Relaxed point defects in BiLa3O6 (C2/c)

Each is one defect in a periodic cell, named by the atoms that it adds and removes. Nearby atoms may have rearranged, and its site needn't be the most stable one. Unless it was free, the lattice is the bulk crystal's, which may come from another functional.

O in place of one La atom (Bi8La23O49, charge +3), loosely relaxed in r2SCAN:
80
Lattice="-4.5731 8.2583 -6.6123 -4.5731 -8.2583 -6.6123 -13.8982 0 0.1266" pbc="T T T"
O -15.543 -0.913 -12.371
O -19.509 0.877 -12.21
O -18.051 -1.299 -10.768
O -13.978 1.086 -10.776
O -17.893 2.887 -10.708
O -14.286 -2.917 -10.599
O -11.233 2.958 -10.558
Bi -8.225 -1.747 -10.265
La -15.578 -1.039 -9.951
La -15.661 3.016 -10.025
La -12 -3.435 -9.899
La -8.633 3.475 -9.884
La -19.05 1.01 -9.712
Bi -12.323 1.433 -9.587
La -19.012 -3.279 -9.376
O -6.443 2.831 -9.213
O -9.563 -2.872 -9.09
O -16.762 0.908 -9.079
O -6.684 -1.116 -8.971
O -16.676 -2.958 -8.9
O -6.009 -5.554 -8.656
O -13.42 2.822 -8.514
O -5.795 5.318 -7.793
O -12.17 -2.801 -7.512
O -14.992 -0.862 -7.476
O -8.775 3.155 -7.483
O -15.682 -5.239 -7.431
O -8.538 -5.234 -7.353
O -12.19 5.332 -7.394
O -5.169 1.079 -7.297
O -5.107 -3.143 -7.169
O -15.723 3.278 -7.131
O -16.858 3.995 -6.784
La -9.882 -7.204 -6.674
La -16.8 0.796 -6.671
Bi -9.79 1.547 -6.681
La -6.449 3.06 -6.669
La -13.161 7.461 -6.652
Bi -16.676 -6.873 -6.632
La -13.251 -5.232 -6.577
La -9.728 -3.407 -6.648
La -9.82 5.409 -6.58
Bi -6.457 6.813 -6.565
La -6.227 -1.048 -6.473
La -6.378 -4.897 -6.382
La -16.704 -3.043 -6.427
Bi -13.29 -1.419 -6.418
La -13.25 3.681 -6.35
O -17.729 3.215 -6.115
O -10.998 -5.182 -5.789
O -7.561 -2.962 -5.826
O -17.797 -0.998 -5.715
O -8.047 1.082 -5.663
O -10.959 2.991 -5.665
O -3.928 -5.568 -5.592
O -14.301 -3.024 -5.612
O -7.422 5.254 -5.604
O -13.571 5.738 -4.939
O -9.851 -3.112 -4.22
O -16.301 1.18 -4.222
O -6.13 3.018 -4.221
O -2.836 -3.032 -4.09
O -6.398 -0.976 -4.107
O -13.445 2.887 -4.045
O -16.523 4.777 -3.929
Bi -10.907 -1.499 -3.474
La -4.147 -1.047 -3.362
La -7.517 -2.901 -3.263
La -7.347 1.097 -3.259
La -14.489 -3.522 -3.22
Bi -14.506 1.304 -3.169
La -3.945 2.905 -3.179
La -10.89 3.533 -3.203
O -12.16 -2.914 -2.634
O -5.117 0.986 -2.484
O -8.681 3.051 -2.547
O -5.244 -2.938 -2.45
O -9.185 -0.979 -2.392
O -3.703 -0.922 -0.82
O -7.568 1.087 -0.823

O in place of one La atom (Bi8La23O49, charge -1), loosely relaxed in r2SCAN:
80
Lattice="-4.5731 8.2583 -6.6123 -4.5731 -8.2583 -6.6123 -13.8982 0 0.1266" pbc="T T T"
O -15.429 -1.003 -12.314
O -13.802 1.046 -10.829
O -18.017 -0.91 -10.661
O -17.715 2.983 -10.532
Bi -8.627 -1.482 -9.969
La -8.413 3.623 -9.987
La -19.021 -2.912 -9.941
La -15.663 -1.173 -9.91
La -15.459 2.836 -9.854
La -12.187 -3.505 -9.795
Bi -12.051 1.484 -9.823
La -18.872 1.086 -9.683
O -16.824 -3.168 -9.466
O -9.564 -3.041 -8.956
O -16.625 0.922 -8.969
O -20.189 3.022 -9.033
O -13.447 -5.262 -8.913
O -6.947 -0.984 -8.871
O -13.054 2.995 -8.857
O -20.005 -5.084 -8.843
O -14.521 -0.799 -7.795
O -8.678 3.107 -7.571
O -5.228 5.381 -7.46
O -11.987 -2.851 -7.438
O -12.09 -7.262 -7.325
O -18.908 -2.671 -7.314
O -5.184 1.024 -7.331
O -15.513 3.01 -7.339
O -12.038 5.28 -7.339
O -8.344 -5.338 -7.187
Bi -9.695 1.495 -6.799
La -9.816 -7.257 -6.638
La -6.17 -4.722 -6.561
La -16.784 1.075 -6.606
La -6.247 3.045 -6.568
La -16.693 4.845 -6.557
La -9.652 -3.544 -6.538
La -13.282 3.483 -6.549
La -9.783 5.317 -6.545
Bi -6.375 6.837 -6.476
La -13.107 7.277 -6.451
Bi -16.785 -7.329 -6.426
La -13.165 -5.262 -6.409
Bi -13.168 -1.447 -6.406
La -6.421 -0.838 -6.437
O -17.869 -2.563 -6.262
O -7.459 -2.916 -5.859
O -17.895 -1.169 -5.781
O -14.5 5.303 -5.788
O -14.84 -6.972 -5.749
O -10.92 -5.289 -5.733
O -10.864 2.797 -5.677
O -17.886 3.032 -5.688
O -4 -5.847 -5.615
O -8.049 0.99 -5.643
O -7.317 5.269 -5.557
O -14.092 -3.061 -5.529
O -13.525 2.709 -4.31
O -6.467 -5.225 -4.2
O -16.892 5.324 -4.219
O -9.87 -3.104 -4.135
O -6.404 -0.908 -4.056
O -16.395 1.03 -4.081
O -6.359 2.998 -4.068
O -9.718 5.149 -4.061
O -2.621 -2.754 -3.621
Bi -10.78 -1.386 -3.404
La -4.101 -0.969 -3.314
La -4.01 2.94 -3.332
La -11.067 3.273 -3.262
La -14.36 -3.382 -3.184
La -7.428 -2.936 -3.216
La -7.408 1.05 -3.084
Bi -14.529 1.461 -3.013
O -5.205 -2.952 -2.495
O -5.107 1.068 -2.435
O -9.058 -0.981 -2.316
O -12.011 -2.594 -2.245
O -12.187 1.728 -1.729
O -3.584 -0.99 -0.854

O in place of one La atom (Bi8La23O49, charge +2, atomic moments summing to 0.9 μB), loosely relaxed in r2SCAN:
80
Lattice="-4.5731 8.2583 -6.6123 -4.5731 -8.2583 -6.6123 -13.8982 0 0.1266" pbc="T T T"
O -15.534 -0.922 -12.388
O -19.512 0.882 -12.222
O -18.06 -1.303 -10.766
O -13.982 1.083 -10.788
O -17.894 2.887 -10.708
O -14.285 -2.913 -10.596
O -11.25 2.968 -10.55
Bi -8.23 -1.738 -10.268
La -15.621 -1.046 -9.964
La -15.668 3.017 -10.019
La -12.01 -3.45 -9.913
La -8.619 3.489 -9.888
La -19.038 1.004 -9.709
Bi -12.326 1.42 -9.602
La -19.002 -3.269 -9.405
O -6.439 2.833 -9.22
O -9.563 -2.872 -9.095
O -16.751 0.92 -9.074
O -6.703 -1.107 -8.97
O -16.67 -2.957 -8.882
O -6.011 -5.548 -8.662
O -13.439 2.741 -8.469
O -5.766 5.317 -7.79
O -12.172 -2.777 -7.532
O -15.032 -0.886 -7.469
O -8.768 3.143 -7.493
O -15.695 -5.226 -7.426
O -8.539 -5.237 -7.356
O -12.193 5.309 -7.428
O -5.188 1.08 -7.314
O -5.099 -3.146 -7.19
O -15.731 3.337 -7.114
La -9.898 -7.206 -6.683
La -16.828 0.835 -6.687
Bi -9.785 1.543 -6.686
La -6.422 3.036 -6.686
O -16.829 4.064 -6.685
Bi -16.679 -6.871 -6.637
La -13.256 -5.252 -6.57
La -9.727 -3.414 -6.643
La -9.828 5.407 -6.593
Bi -6.449 6.801 -6.565
La -13.173 7.414 -6.632
La -6.21 -1.048 -6.483
La -6.383 -4.886 -6.388
La -16.697 -3.007 -6.438
Bi -13.305 -1.411 -6.434
La -13.237 3.678 -6.344
O -17.703 3.285 -6.034
O -11.005 -5.181 -5.797
O -7.564 -2.975 -5.83
O -17.8 -0.988 -5.718
O -8.053 1.079 -5.66
O -10.945 2.987 -5.663
O -3.946 -5.594 -5.583
O -14.287 -3.03 -5.616
O -7.428 5.247 -5.617
O -13.414 5.682 -4.907
O -9.851 -3.116 -4.217
O -16.315 1.185 -4.217
O -6.137 3.011 -4.221
O -6.408 -0.967 -4.11
O -16.721 -3.02 -3.966
O -13.442 2.858 -4.041
O -16.515 4.797 -3.928
Bi -10.915 -1.494 -3.486
La -4.155 -1.038 -3.372
La -7.518 -2.884 -3.273
La -14.477 -3.525 -3.221
La -7.35 1.09 -3.247
Bi -14.522 1.292 -3.164
La -3.956 2.912 -3.183
La -10.893 3.551 -3.204
O -12.156 -2.913 -2.644
O -5.234 -2.932 -2.455
O -5.119 0.99 -2.481
O -8.691 3.046 -2.54
O -9.206 -0.982 -2.378
O -3.689 -0.922 -0.827
O -7.589 1.057 -0.814

O in place of one Bi atom (Bi7La24O49, charge +1), loosely relaxed in r2SCAN:
80
Lattice="-4.5731 8.2583 -6.6123 -4.5731 -8.2583 -6.6123 -13.8982 0 0.1266" pbc="T T T"
O -15.476 -1 -12.356
O -19.491 1.009 -12.178
O -13.873 1.004 -10.773
O -11 2.759 -10.824
O -17.938 -0.978 -10.6
O -17.868 3.005 -10.592
O -14.249 -2.908 -10.548
Bi -8.487 -1.478 -10.028
La -8.597 3.417 -9.951
La -12.087 -3.502 -9.87
La -15.651 -1.004 -9.927
La -15.559 2.971 -9.864
La -19.002 -2.968 -9.809
La -18.921 1.013 -9.692
Bi -12.164 1.464 -9.68
O -16.732 -3.019 -9.064
O -6.431 3.008 -9.082
O -9.662 -2.862 -8.993
O -6.744 -1.054 -8.987
O -16.64 1.013 -9.02
O -13.134 3.126 -8.956
O -20.083 -5.237 -8.841
O -15.659 -5.2 -7.476
O -12.223 -2.895 -7.468
O -15.085 -1.021 -7.454
O -12.147 5.392 -7.456
O -5.224 5.378 -7.491
O -8.554 -5.28 -7.364
O -5.202 0.977 -7.389
O -8.741 2.737 -7.373
O -12.159 -7.242 -7.334
O -18.99 -3.043 -7.282
O -15.464 2.971 -7.279
La -9.874 -7.227 -6.644
Bi -16.628 -6.802 -6.64
La -6.342 -4.83 -6.588
La -9.753 -3.472 -6.596
La -16.8 0.991 -6.6
La -6.162 3.002 -6.578
La -13.246 -5.278 -6.5
La -16.719 -2.989 -6.536
La -6.144 -1.104 -6.546
O -9.201 1.778 -6.476
La -13.222 3.507 -6.543
La -16.655 4.788 -6.516
La -9.897 5.295 -6.545
Bi -13.334 -1.459 -6.434
Bi -6.421 6.747 -6.447
La -13.203 7.264 -6.421
O -7.534 -3.024 -5.848
O -8.149 1.182 -5.813
O -10.972 -5.255 -5.738
O -17.808 -1.036 -5.699
O -17.869 2.987 -5.693
O -11.03 3.407 -5.681
O -7.435 5.115 -5.698
O -14.486 5.279 -5.73
O -17.773 -5.429 -5.559
O -14.303 -3.031 -5.528
O -2.968 5.164 -4.256
O -9.919 -2.999 -4.226
O -6.449 -0.949 -4.13
O -16.313 0.966 -4.1
O -13.416 2.776 -4.15
O -6.316 2.919 -4.118
O -16.714 -3.06 -3.962
Bi -10.933 -1.43 -3.366
La -4.152 -1.058 -3.398
La -4.018 2.9 -3.303
La -10.945 3.481 -3.31
La -14.501 -3.47 -3.162
La -7.517 -2.926 -3.249
La -7.421 1.01 -3.08
Bi -14.555 1.41 -3.078
O -5.211 -3.085 -2.48
O -8.73 2.984 -2.506
O -5.148 0.964 -2.45
O -12.019 -2.865 -2.3
O -9.222 -0.903 -2.322
O -3.477 -0.97 -0.971

O in place of one Bi atom (Bi7La24O49, charge -1), loosely relaxed in r2SCAN:
80
Lattice="-4.5731 8.2583 -6.6123 -4.5731 -8.2583 -6.6123 -13.8982 0 0.1266" pbc="T T T"
O -15.493 -0.984 -12.367
O -19.496 1.004 -12.197
O -13.854 1.002 -10.8
O -11.001 2.752 -10.815
O -17.952 -0.982 -10.619
O -17.851 3.021 -10.627
O -14.227 -2.875 -10.515
Bi -8.471 -1.442 -10.036
La -12.096 -3.487 -9.881
La -15.663 -1.02 -9.949
La -15.572 2.967 -9.859
La -19.008 -2.955 -9.801
La -8.584 3.368 -9.83
La -18.9 1.027 -9.709
Bi -12.159 1.445 -9.683
O -16.759 -3.009 -9.054
O -16.625 1.009 -9.057
O -6.36 3.003 -9.091
O -9.786 5.147 -9.056
O -9.688 -2.741 -8.963
O -6.711 -1.068 -9.01
O -13.139 3.09 -8.943
O -20.061 -5.248 -8.827
O -15.684 -5.19 -7.472
O -12.236 -2.896 -7.461
O -15.093 -1.008 -7.461
O -8.734 2.494 -7.488
O -12.197 5.419 -7.504
O -5.22 5.468 -7.521
O -12.172 -7.24 -7.361
O -8.561 -5.264 -7.383
O -5.114 -3.047 -7.392
O -5.157 0.943 -7.445
O -15.533 2.995 -7.316
La -9.895 -7.232 -6.666
Bi -16.645 -6.79 -6.631
La -6.352 -4.821 -6.576
La -9.751 -3.461 -6.602
La -16.813 1.01 -6.621
La -6.295 2.878 -6.57
La -13.244 -5.283 -6.531
La -16.756 -2.98 -6.518
La -6.187 -1.058 -6.537
La -13.242 3.529 -6.54
La -16.708 4.769 -6.519
La -9.939 5.265 -6.524
Bi -13.347 -1.452 -6.438
Bi -6.439 6.748 -6.421
La -13.209 7.275 -6.441
O -8.741 2.05 -6.1
O -7.821 0.932 -5.888
O -10.974 -5.248 -5.766
O -7.55 -3.03 -5.844
O -17.822 -1.033 -5.683
O -17.925 2.966 -5.702
O -7.45 5.088 -5.737
O -14.529 5.286 -5.727
O -11.112 3.559 -5.63
O -17.772 -5.446 -5.504
O -14.327 -3.017 -5.538
O -9.926 -2.997 -4.228
O -13.425 2.702 -4.169
O -3.012 5.15 -4.243
O -2.826 -3.075 -4.051
O -6.436 -1.005 -4.087
O -16.314 0.97 -4.11
O -6.293 2.967 -4.06
Bi -10.955 -1.427 -3.389
La -4.145 -1.087 -3.391
La -7.516 -2.95 -3.255
La -4.024 2.881 -3.33
La -10.934 3.507 -3.34
La -14.508 -3.47 -3.168
La -7.41 1.026 -3.147
Bi -14.568 1.38 -3.065
O -5.145 0.95 -2.475
O -8.728 2.989 -2.51
O -12.03 -2.857 -2.308
O -9.272 -0.863 -2.336
O -3.45 -0.914 -0.974

O in place of one Bi atom (Bi7La24O49, charge -3), loosely relaxed in r2SCAN:
80
Lattice="-4.5731 8.2583 -6.6123 -4.5731 -8.2583 -6.6123 -13.8982 0 0.1266" pbc="T T T"
O -19.503 0.941 -12.208
O -13.787 0.984 -10.786
O -17.926 -0.956 -10.624
O -17.863 3.029 -10.643
O -14.183 -2.859 -10.455
Bi -8.48 -1.326 -10.008
La -15.618 -0.998 -9.982
La -12.068 -3.465 -9.847
La -15.527 2.958 -9.837
La -8.643 3.3 -9.84
La -19.021 -2.868 -9.737
La -18.888 1.042 -9.718
Bi -12.021 1.497 -9.693
O -16.756 -2.976 -9.066
O -16.592 1.029 -9.065
O -6.387 2.972 -9.072
O -6.689 -1.061 -8.98
O -9.752 5.171 -9.041
O -19.978 -5.181 -8.907
O -9.756 -2.503 -8.865
O -13.148 3.016 -8.866
O -16.564 5.274 -8.897
O -9.834 1.937 -8.213
O -15.069 -1.009 -7.464
O -8.905 2.892 -7.498
O -12.212 5.366 -7.496
O -19.024 5.801 -7.456
O -8.539 -5.236 -7.436
O -12.274 -2.981 -7.411
O -19.018 0.922 -7.374
O -12.159 -7.237 -7.3
O -15.643 -5.039 -7.279
O -15.522 2.986 -7.257
O -18.922 -3.056 -7.211
La -9.873 -7.256 -6.655
Bi -16.573 -6.81 -6.746
La -6.323 -4.784 -6.621
La -9.727 -3.45 -6.596
La -16.83 1.04 -6.617
La -9.91 5.168 -6.574
La -13.186 -5.293 -6.508
La -16.685 -2.842 -6.486
Bi -13.256 -1.362 -6.505
La -6.47 2.708 -6.537
La -13.23 3.475 -6.479
La -16.723 4.755 -6.47
La -6.217 -0.979 -6.429
La -13.184 7.252 -6.439
Bi -6.459 6.766 -6.324
O -7.563 -2.985 -5.903
O -4.063 2.973 -5.842
O -7.422 5.013 -5.788
O -10.894 7.253 -5.767
O -4.031 -5.832 -5.652
O -10.921 -5.253 -5.724
O -17.809 -0.963 -5.621
O -7.391 0.913 -5.596
O -14.527 5.226 -5.633
O -11.13 3.606 -5.511
O -14.208 -2.745 -5.348
O -6.555 -5.271 -4.252
O -9.88 -2.98 -4.205
O -13.284 2.379 -4.184
O -3.097 5.197 -4.198
O -16.299 0.993 -4.105
O -16.706 -3.11 -4.019
O -6.392 -1.129 -3.964
O -6.246 3.041 -3.946
Bi -11.009 -1.48 -3.354
La -3.996 2.856 -3.353
La -4.132 -1.126 -3.345
La -10.922 3.525 -3.257
La -7.466 -3.038 -3.245
La -7.361 1.006 -3.229
La -14.536 -3.479 -3.114
Bi -14.576 1.312 -2.992
O -5.099 0.929 -2.487
O -8.733 2.98 -2.504
O -9.42 -0.817 -2.233
O -3.44 -0.861 -0.905

O in place of one Bi atom (Bi7La24O49, charge -2, atomic moments summing to 0.8 μB), loosely relaxed in r2SCAN:
80
Lattice="-4.5731 8.2583 -6.6123 -4.5731 -8.2583 -6.6123 -13.8982 0 0.1266" pbc="T T T"
O -15.515 -0.96 -12.379
O -19.524 1.011 -12.178
O -13.863 1.015 -10.823
O -11.094 2.882 -10.846
O -17.951 -0.944 -10.616
O -17.87 3.035 -10.603
O -14.184 -2.812 -10.489
Bi -8.476 -1.33 -9.988
La -15.651 -0.986 -9.971
La -8.59 3.297 -9.938
La -12.065 -3.441 -9.845
Bi -12.115 1.402 -9.76
La -15.56 2.982 -9.82
La -19.032 -2.872 -9.748
La -18.899 1.04 -9.698
O -16.761 -2.982 -9.085
O -16.595 1.034 -9.052
O -6.693 -1.043 -8.96
O -6.43 2.983 -9.041
O -9.716 5.063 -9.003
O -19.987 -5.189 -8.889
O -9.74 -2.51 -8.843
O -13.098 2.956 -8.835
O -9.515 1.484 -8.268
O -8.96 2.498 -7.575
O -15.101 -1.026 -7.459
O -12.249 5.43 -7.523
O -8.552 -5.213 -7.416
O -15.625 -5.063 -7.379
O -12.27 -2.95 -7.413
O -18.981 0.927 -7.353
O -19.052 5.724 -7.419
O -12.169 -7.195 -7.311
O -15.518 3.011 -7.266
O -18.948 -3.034 -7.234
Bi -16.572 -6.787 -6.756
La -9.9 -7.21 -6.67
La -6.322 -4.783 -6.627
La -9.722 -3.423 -6.563
La -16.798 1.024 -6.607
La -13.208 -5.25 -6.502
La -16.715 -2.894 -6.505
Bi -13.303 -1.383 -6.475
La -6.346 2.737 -6.468
La -13.242 3.537 -6.488
La -16.721 4.775 -6.467
La -9.939 5.317 -6.532
La -13.243 7.306 -6.45
La -6.2 -0.973 -6.421
Bi -6.485 6.726 -6.314
O -7.538 -2.995 -5.86
O -4.028 2.964 -5.81
O -7.465 4.968 -5.811
O -3.976 -5.643 -5.724
O -10.943 -5.203 -5.72
O -14.544 5.273 -5.655
O -17.81 -0.982 -5.609
O -7.344 0.954 -5.582
O -11.059 3.606 -5.61
O -14.244 -2.833 -5.39
O -13.286 2.513 -4.186
O -3.088 5.206 -4.19
O -9.832 -2.98 -4.126
O -16.261 0.976 -4.095
O -16.719 -3.124 -4.007
O -6.386 -1.15 -3.92
O -6.214 3.077 -3.933
Bi -11.035 -1.473 -3.373
La -7.439 -3.09 -3.251
La -4.127 -1.128 -3.338
La -3.972 2.866 -3.327
La -10.901 3.55 -3.306
La -7.354 1.034 -3.22
La -14.537 -3.477 -3.107
Bi -14.532 1.353 -3.018
O -5.092 0.936 -2.488
O -8.717 3.019 -2.53
O -12.034 -2.972 -2.298
O -9.582 -0.667 -2.174
O -3.481 -0.891 -0.881

La in place of one O atom (Bi8La25O47, charge +1), loosely relaxed in r2SCAN:
80
Lattice="-4.5731 8.2583 -6.6123 -4.5731 -8.2583 -6.6123 -13.8982 0 0.1266" pbc="T T T"
O -19.429 1.109 -12.205
Bi -11.995 0.521 -10.812
O -14.092 0.947 -10.797
O -11.066 2.495 -10.792
O -14.274 -2.97 -10.633
O -17.975 -0.914 -10.612
O -17.706 3.107 -10.517
Bi -8.56 -1.363 -9.951
La -15.686 -1.031 -9.975
La -15.397 2.873 -9.864
La -8.385 3.518 -9.92
La -12.066 -3.371 -9.793
La -19.096 -2.81 -9.693
La -18.833 1.123 -9.692
O -16.8 -3.02 -9.1
O -20.238 3.01 -9.051
O -13.296 -5.162 -9.004
O -6.771 -1.012 -8.95
O -16.567 0.978 -9.038
O -20.038 -5.111 -8.911
O -9.6 -2.874 -8.948
O -10.232 4.759 -8.938
O -13.098 3.562 -8.612
La -11.1 2.625 -8.394
O -15.71 -5.171 -7.523
O -15.103 -1.091 -7.518
O -5.299 5.117 -7.467
O -5.133 -3.022 -7.38
O -12.187 -2.865 -7.381
O -15.65 3.078 -7.367
O -12.188 -7.214 -7.323
O -8.511 -5.256 -7.322
O -19.013 1.025 -7.327
O -8.77 2.982 -7.3
Bi -6.336 6.884 -6.771
La -9.922 -7.219 -6.696
Bi -16.633 -6.754 -6.611
La -9.781 -3.445 -6.573
La -16.747 -2.933 -6.583
La -16.819 1.036 -6.616
La -6.25 2.908 -6.551
La -13.215 -5.201 -6.52
La -6.361 -4.814 -6.55
La -6.186 -0.97 -6.493
La -16.837 4.862 -6.527
Bi -13.37 -1.424 -6.424
La -9.607 5.308 -6.441
La -13.32 7.436 -6.366
La -13.622 3.371 -6.263
O -11.268 3.466 -6.114
Bi -9.547 1.484 -5.853
O -11.055 7.073 -5.941
O -10.936 -5.256 -5.782
O -14.488 5.328 -5.755
O -7.57 -3.002 -5.739
O -17.789 -0.984 -5.73
O -7.478 0.893 -5.696
O -3.976 2.982 -5.731
O -17.726 -5.351 -5.513
O -14.348 -3.026 -5.546
O -7.272 5.578 -5.473
O -3.019 5.356 -4.321
O -10.122 -2.94 -4.202
O -16.239 0.938 -4.08
O -13.238 2.352 -4.092
O -2.787 -2.911 -3.953
O -6.323 -1.008 -3.989
O -6.323 3.112 -4.048
La -4.072 -0.876 -3.47
La -7.69 -2.762 -3.4
Bi -10.913 -1.23 -3.335
La -4.035 3.053 -3.305
La -10.923 3.485 -3.285
La -14.387 -3.406 -3.158
La -7.353 1.142 -3.167
Bi -14.597 1.36 -2.881
O -5.098 1.085 -2.492
O -9.124 -1.041 -2.245
O -12.225 -2.3 -2.15
O -3.631 -1.216 -1.097

La in place of one O atom (Bi8La25O47, charge +3), loosely relaxed in r2SCAN:
80
Lattice="-4.5731 8.2583 -6.6123 -4.5731 -8.2583 -6.6123 -13.8982 0 0.1266" pbc="T T T"
O -15.503 -1.025 -12.336
O -19.823 0.974 -12.133
La -20.58 -1.056 -11.346
O -13.883 0.974 -10.76
O -18.372 -0.986 -10.684
O -11.019 2.802 -10.727
O -14.231 -2.937 -10.599
O -17.821 3.058 -10.638
La -12.002 -3.522 -9.927
La -15.586 -0.996 -9.94
La -15.497 2.94 -9.94
La -8.553 3.43 -9.88
Bi -12.147 1.39 -9.682
La -18.83 1.231 -9.616
La -18.85 -3.199 -9.482
O -9.53 -3.215 -9.167
O -6.855 -1.358 -9.204
Bi -9.015 -1.144 -9.106
O -16.634 0.968 -9.073
O -16.689 -2.93 -9.035
O -6.305 3.099 -9.043
O -20.031 -5.297 -8.775
O -13.105 2.984 -8.795
O -8.808 2.864 -7.572
O -12.133 -2.838 -7.52
O -15.043 -0.956 -7.481
O -19.073 5.772 -7.5
O -15.578 -5.03 -7.394
O -5.252 0.918 -7.424
O -15.535 2.959 -7.357
O -12.205 -7.258 -7.296
O -8.509 -5.369 -7.322
O -12.19 5.252 -7.281
O -18.959 -3.072 -7.213
Bi -16.751 -6.582 -6.813
La -16.929 4.621 -6.836
La -9.868 -7.273 -6.644
La -9.679 -3.516 -6.632
La -16.856 0.975 -6.581
La -9.812 5.249 -6.574
La -13.159 -5.171 -6.542
La -6.34 -4.89 -6.496
Bi -13.254 -1.372 -6.504
Bi -9.832 1.399 -6.546
La -6.433 2.802 -6.516
La -13.397 3.512 -6.491
La -13.068 7.273 -6.537
La -16.672 -2.863 -6.414
La -6.238 -1.098 -6.442
Bi -6.479 6.834 -6.397
O -10.939 -5.251 -5.775
O -7.502 -3.081 -5.79
O -4.073 3.012 -5.804
O -7.34 5.06 -5.749
O -15.046 5.373 -5.671
O -17.821 -5.36 -5.569
O -14.224 -2.917 -5.55
O -17.852 -0.982 -5.648
O -8.023 0.962 -5.584
O -10.887 3.012 -5.62
O -9.831 -3.115 -4.216
O -6.415 -1.064 -4.062
O -16.275 1.015 -4.147
O -13.418 2.92 -4.096
O -6.331 2.867 -4.074
O -16.687 -3.008 -3.971
Bi -10.831 -1.496 -3.456
La -4.16 -1.09 -3.34
La -14.492 -3.356 -3.21
La -7.475 -3.029 -3.24
La -4.089 2.788 -3.249
La -10.835 3.526 -3.249
La -7.432 0.964 -3.138
Bi -14.52 1.394 -3.133
O -12.008 -2.906 -2.452
O -8.703 3.006 -2.477
O -5.216 -3.069 -2.43
O -5.149 0.93 -2.446
O -9.17 -1.019 -2.308
O -3.655 -1.023 -0.841

La in place of one O atom (Bi8La25O47, charge +5), loosely relaxed in r2SCAN:
80
Lattice="-4.5731 8.2583 -6.6123 -4.5731 -8.2583 -6.6123 -13.8982 0 0.1266" pbc="T T T"
O -15.509 -0.775 -12.322
O -10.123 1.985 -11.497
O -13.592 1.518 -10.878
O -18.024 2.811 -10.724
O -14.328 -2.826 -10.555
O -18.035 -0.99 -10.524
O -20.924 2.268 -10.249
Bi -11.693 1.239 -10.115
Bi -8.475 -1.408 -9.953
La -15.749 2.868 -9.908
La -15.72 -0.987 -9.849
La -12.118 -3.266 -9.744
La -19.063 -2.985 -9.66
La -9.022 3.595 -9.67
La -19.015 0.866 -9.509
O -11.544 3.026 -9.108
O -13.405 -5.1 -8.994
O -16.917 5.077 -8.996
O -16.743 -2.935 -8.925
O -9.651 -2.739 -8.875
O -16.721 0.991 -8.936
O -20.026 -5.136 -8.784
O -6.747 -1.061 -8.835
O -5.754 5.138 -7.788
O -8.562 -5.142 -7.354
O -15.14 -0.899 -7.385
O -5.317 1.221 -7.368
O -15.278 3.05 -7.441
O -8.525 3.278 -7.436
O -12.263 -2.688 -7.321
O -5.104 -2.963 -7.218
O -12.122 5.252 -7.234
O -15.863 -5.523 -7.021
Bi -6.309 6.813 -6.657
La -9.726 -7.164 -6.599
La -6.459 -4.682 -6.589
Bi -9.604 1.669 -6.648
La -13.302 -4.946 -6.483
La -9.795 -3.416 -6.522
La -16.77 -2.653 -6.457
La -16.846 1.187 -6.537
La -13.145 3.342 -6.468
La -16.501 4.864 -6.504
La -9.781 5.489 -6.457
La -6.269 -0.927 -6.37
O -15.899 7.995 -6.443
Bi -13.385 -1.21 -6.334
La -6.266 3.131 -6.295
La -13.243 7.027 -6.226
O -11.104 -5.3 -5.944
O -3.995 -0.79 -5.755
O -17.822 3.17 -5.66
O -7.603 -2.953 -5.643
O -10.706 3.069 -5.576
La -17.12 -6.748 -5.546
O -7.936 1.204 -5.504
O -14.381 5.021 -5.53
O -14.307 -2.801 -5.358
O -7.277 5.475 -5.433
O -3.092 -3.147 -4.19
O -2.944 5.255 -4.211
O -9.951 -3.316 -4.057
O -13.264 2.657 -4.096
O -6.53 -0.845 -3.957
O -16.277 1.088 -4.04
O -6.292 3.163 -3.938
Bi -11.211 -1.815 -3.439
La -14.801 -3.757 -3.296
La -4.199 -0.905 -3.319
La -3.975 3.068 -3.256
La -10.984 3.619 -3.227
La -7.612 -2.741 -3.088
La -7.369 1.239 -3.149
Bi -14.532 1.441 -2.974
O -5.197 1.097 -2.375
O -5.309 -2.732 -2.309
O -9.643 -1.244 -2.14
Bi -10.551 0.783 -1.499
O -3.566 -0.831 -0.806
O -8.631 0.972 -0.706
